Relaxed structures: P-3m1 Ag2F(10-10) on P42/mnm ZnF2(110)

5 cells of Ag2F(10-10) on 4 of ZnF2(110), with [1-21-3] along [001]; the film is strained by +1.1% and −3.3% in the plane and +1.7% along its normal. The learned potential PET-MAD placed the film on the substrate, for up to three pairs of terminations. DFT then relaxed up to 6 Å on each side of the interface, with the rest of the substrate held and the rest of the film rigid, and the same atoms of each slab alone.

The interface (50 Ag, 121 F and 48 Zn atoms), relaxed in r2SCAN+rVV10:
219
Lattice="6.264 0 0 0 13.2454 0 0 0 46.08" pbc="T T F"
F 0.002 -0.001 6.818
F 3.134 -0.001 6.818
F 0.002 6.622 6.818
F 3.134 6.622 6.818
Zn 1.568 0.003 7.955
Zn 4.7 0.003 7.955
F 1.57 2.089 7.974
F 4.702 2.089 7.974
F 1.568 4.542 7.986
F 4.7 4.542 7.986
Zn 1.568 6.626 7.955
Zn 4.7 6.626 7.955
F 1.57 8.712 7.974
F 4.702 8.712 7.974
F 1.568 11.164 7.986
F 4.7 11.164 7.986
Zn 0.004 3.315 8.189
Zn 3.136 3.315 8.189
Zn 0.004 9.938 8.189
Zn 3.136 9.938 8.189
F 0 0.009 9.39
F 3.132 0.009 9.39
F 0 6.632 9.39
F 3.132 6.632 9.39
F 0.001 3.308 10.154
F 3.133 3.308 10.154
F 0.001 9.93 10.154
F 3.133 9.93 10.154
Zn 0.001 0 11.386
Zn 3.133 0 11.386
F 1.568 1.308 11.434
F 4.7 1.308 11.434
F 1.568 5.313 11.431
F 4.7 5.313 11.431
Zn 0.001 6.622 11.386
Zn 3.133 6.622 11.386
F 1.568 7.931 11.434
F 4.7 7.931 11.434
F 1.568 11.936 11.431
F 4.7 11.936 11.431
Zn 1.567 3.31 11.467
Zn 4.699 3.31 11.467
Zn 1.567 9.933 11.467
Zn 4.699 9.933 11.467
F 0 3.311 12.733
F 3.132 3.311 12.733
F 0 9.934 12.733
F 3.132 9.934 12.733
F 0 0 13.432
F 3.132 0 13.432
F 0 6.623 13.432
F 3.132 6.623 13.432
Zn 1.566 0 14.738
Zn 4.698 0 14.738
F 1.566 2.005 14.738
F 4.698 2.005 14.738
Zn 0 3.311 14.738
Zn 3.132 3.311 14.738
F 1.566 4.617 14.738
F 4.698 4.617 14.738
Zn 1.566 6.623 14.738
Zn 4.698 6.623 14.738
F 1.566 8.628 14.738
F 4.698 8.628 14.738
Zn 0 9.934 14.738
Zn 3.132 9.934 14.738
F 1.566 11.24 14.738
F 4.698 11.24 14.738
F 0 0 16.044
F 3.132 0 16.044
F 0 6.623 16.044
F 3.132 6.623 16.044
F 0 3.311 16.744
F 3.132 3.311 16.744
F 0 9.934 16.744
F 3.132 9.934 16.744
Zn 0 0 18.05
Zn 3.132 0 18.05
F 1.566 1.306 18.05
F 4.698 1.306 18.05
Zn 1.566 3.311 18.05
Zn 4.698 3.311 18.05
F 1.566 5.317 18.05
F 4.698 5.317 18.05
Zn 0 6.623 18.05
Zn 3.132 6.623 18.05
F 1.566 7.929 18.05
F 4.698 7.929 18.05
Zn 1.566 9.934 18.05
Zn 4.698 9.934 18.05
F 1.566 11.94 18.05
F 4.698 11.94 18.05
F 0 3.311 19.356
F 3.132 3.311 19.356
F 0 9.934 19.356
F 3.132 9.934 19.356
F 0 0 20.055
F 3.132 0 20.055
F 0 6.623 20.055
F 3.132 6.623 20.055
F 4.698 2.003 21.332
F 4.719 4.629 21.317
F 1.562 8.605 21.326
Zn 0.003 9.928 21.348
Zn 3.122 9.927 21.332
F 1.56 11.246 21.338
Zn 1.579 0.004 21.368
F 1.577 2.015 21.394
Zn 3.15 3.325 21.359
Zn 6.258 3.302 21.36
F 1.56 4.615 21.378
Zn 1.549 6.614 21.367
Zn 4.722 6.621 21.365
F 4.695 8.614 21.351
F 4.696 11.235 21.37
Zn 4.678 13.243 21.356
F 6.25 0.046 22.621
F 3.142 6.575 22.643
F 3.134 0.012 22.71
F 0.006 6.594 22.758
F 3.224 3.364 23.342
F 0.015 9.84 23.321
F 3.088 9.915 23.303
F 6.225 3.352 23.366
Zn 1.608 3.296 24.527
Zn 4.662 9.95 24.545
Zn 6.243 -0.001 24.594
Zn 3.157 6.606 24.603
F 1.458 11.923 24.581
F 4.723 11.965 24.611
F 1.535 1.245 24.66
F 1.653 7.901 24.718
F 4.652 7.908 24.701
Zn 1.577 9.911 24.715
F 4.73 1.249 24.814
F 1.635 5.343 24.816
Zn 0.035 6.651 24.825
Zn 3.115 13.184 24.772
Zn 4.79 3.292 24.87
F 4.688 5.343 24.896
F 3.103 3.16 25.841
F 6.197 10.039 25.838
F 0.193 3.201 25.941
F 3.168 9.993 25.882
F 2.806 12.929 26.668
F 0.009 6.95 26.758
Ag 1.073 1.308 27.387
Ag 0.405 11.908 27.423
Ag 2.36 4.319 27.602
Ag 4.114 6.547 27.587
Ag 4.903 9.161 27.583
F 4.833 4.399 27.87
F 0.99 9.755 28.198
F 3.194 1.928 28.302
Ag 4.356 13.047 28.433
Ag 1.782 7.605 28.478
Ag 5.371 2.439 28.952
Ag 2.965 10.522 28.963
Ag 0.337 5.196 29.075
Ag 5.504 10.763 29.845
Ag 0.447 0.154 29.855
Ag 1.702 2.773 29.917
Ag 2.917 5.515 29.973
Ag 4.133 8.133 29.965
F 0.162 8.55 30.643
F 2.665 0.593 30.711
F 5.103 5.975 30.727
F 1.366 11.28 30.702
F 3.868 3.373 30.753
Ag 3.549 11.816 31.525
Ag 4.765 1.21 31.553
Ag 6.032 3.832 31.59
Ag 1.002 6.546 31.615
Ag 2.219 9.175 31.598
Ag 4.832 9.502 32.443
Ag 1.084 1.51 32.457
Ag 2.329 4.202 32.496
Ag 3.585 6.864 32.512
Ag 6.095 12.149 32.481
F 3.262 2.057 33.344
F 4.515 4.706 33.344
F 5.767 7.355 33.344
F 0.756 10.004 33.344
F 2.009 12.653 33.344
Ag 5.427 2.602 34.205
Ag 0.416 5.251 34.205
Ag 1.669 7.901 34.205
Ag 2.922 10.55 34.205
Ag 4.174 13.199 34.205
Ag 0.503 0.261 35.098
Ag 1.756 2.91 35.098
Ag 3.008 5.559 35.098
Ag 4.261 8.208 35.098
Ag 5.514 10.857 35.098
F 2.499 0.886 36.199
F 3.752 3.536 36.199
F 5.005 6.185 36.199
F 6.258 8.834 36.199
F 1.246 11.483 36.199
Ag 4.783 1.333 36.687
Ag 6.036 3.982 36.687
Ag 1.025 6.631 36.687
Ag 2.278 9.281 36.687
Ag 3.53 11.93 36.687
Ag 0.916 1.726 37.971
Ag 2.169 4.375 37.971
Ag 3.422 7.024 37.971
Ag 4.675 9.673 37.971
Ag 5.927 12.322 37.971
Ag 3.727 0.269 39.029
Ag 4.98 2.918 39.029
Ag 6.232 5.567 39.029
Ag 1.221 8.216 39.029
Ag 2.474 10.865 39.029
F 2.757 2.387 39.208
F 4.009 5.036 39.208
F 5.262 7.685 39.208
F 0.251 10.335 39.208
F 1.504 12.984 39.208

The strained slab of P-3m1 Ag2F(10-10) alone (50 Ag and 25 F atoms), relaxed in r2SCAN+rVV10:
75
Lattice="6.264 0 0 0 13.2454 0 0 0 25.6" pbc="T T F"
F 3.8 1.681 6.933
F 5.054 4.329 6.934
F 0.043 6.978 6.934
F 1.298 9.626 6.929
F 2.549 12.277 6.93
Ag 1.576 1.139 7.163
Ag 2.83 3.789 7.164
Ag 4.084 6.438 7.164
Ag 5.339 9.086 7.163
Ag 0.327 11.733 7.163
Ag 5.64 2.354 8.182
Ag 0.629 5.003 8.182
Ag 1.883 7.652 8.181
Ag 3.137 10.301 8.177
Ag 4.389 12.95 8.177
Ag 0.505 0.098 9.488
Ag 1.758 2.747 9.488
Ag 3.011 5.397 9.488
Ag 4.264 8.047 9.488
Ag 5.516 10.696 9.488
F 2.808 0.559 9.949
F 1.556 11.155 9.948
F 4.059 3.209 9.953
F 5.312 5.859 9.954
F 0.301 8.507 9.952
Ag 4.799 1.183 11.047
Ag 6.051 3.833 11.047
Ag 1.04 6.482 11.047
Ag 2.293 9.131 11.047
Ag 3.546 11.78 11.047
Ag 1.092 1.508 11.972
Ag 2.345 4.157 11.972
Ag 3.598 6.807 11.972
Ag 4.851 9.456 11.972
Ag 6.103 12.104 11.972
F 3.265 2.033 12.816
F 4.518 4.682 12.816
F 5.771 7.331 12.816
F 0.76 9.98 12.816
F 2.013 12.629 12.816
Ag 5.431 2.578 13.677
Ag 0.42 5.227 13.677
Ag 1.672 7.876 13.677
Ag 2.925 10.525 13.677
Ag 4.178 13.174 13.677
Ag 0.506 0.236 14.57
Ag 1.759 2.885 14.57
Ag 3.012 5.535 14.57
Ag 4.265 8.184 14.57
Ag 5.518 10.833 14.57
F 2.503 0.862 15.672
F 3.756 3.511 15.672
F 5.008 6.16 15.672
F 6.261 8.809 15.672
F 1.25 11.459 15.672
Ag 4.787 1.309 16.159
Ag 6.04 3.958 16.159
Ag 1.028 6.607 16.159
Ag 2.281 9.256 16.159
Ag 3.534 11.905 16.159
Ag 0.92 1.702 17.443
Ag 2.172 4.351 17.443
Ag 3.425 7 17.443
Ag 4.678 9.649 17.443
Ag 5.931 12.298 17.443
Ag 3.73 0.245 18.502
Ag 4.983 2.894 18.502
Ag 6.236 5.543 18.502
Ag 1.225 8.192 18.502
Ag 2.478 10.841 18.502
F 2.76 2.363 18.68
F 4.013 5.012 18.68
F 5.266 7.661 18.68
F 0.255 10.31 18.68
F 1.507 12.959 18.68
